Relaxed crystal structures

Ca2Pt3O8 (R-3m), relaxed in r2SCAN:
{"group": "R-3m", "cell": {"a": 6.223, "c": 15.367}, "sites": [["Ca", "6c", 0, 0, 0.1452], ["Pt", "9e", 0.5, 0, 0], ["O", "6c", 0, 0, 0.3955], ["O", "18h", 0.8156, 0.1844, 0.071]]}

CaPd3O6 (Cmmm), relaxed in r2SCAN:
{"group": "Cmmm", "cell": {"a": 7.213, "b": 10.159, "c": 3.174}, "sites": [["Ca", "2b", 0.5, 0, 0], ["Pd", "2a", 0, 0, 0], ["Pd", "4f", 0.25, 0.25, 0.5], ["O", "8p", 0.2052, 0.1289, 0], ["O", "4j", 0, 0.3347, 0.5]]}

CaPt3O6 (Immm), relaxed in r2SCAN:
{"group": "Immm", "cell": {"a": 3.142, "b": 20.082, "c": 7.343}, "sites": [["Ca", "4g", 0, 0.2469, 0], ["Pt", "8l", 0, 0.1254, 0.2554], ["Pt", "2b", 0, 0.5, 0.5], ["Pt", "2d", 0.5, 0, 0.5], ["O", "4g", 0, 0.0719, 0], ["O", "4h", 0, 0.1705, 0.5], ["O", "8l", 0, 0.4343, 0.1981], ["O", "8l", 0, 0.3117, 0.2999]]}

CaPt3O6 (C2/m), relaxed in r2SCAN:
{"group": "C2/m", "cell": {"a": 5.748, "b": 9.305, "c": 6.003, "beta": 116.1}, "sites": [["Ca", "2d", 0, 0.5, 0.5], ["Pt", "2a", 0, 0, 0], ["Pt", "4g", 0, 0.3337, 0], ["O", "4i", 0.6849, 0, 0.2172], ["O", "8j", 0.2531, 0.1612, 0.1699]]}
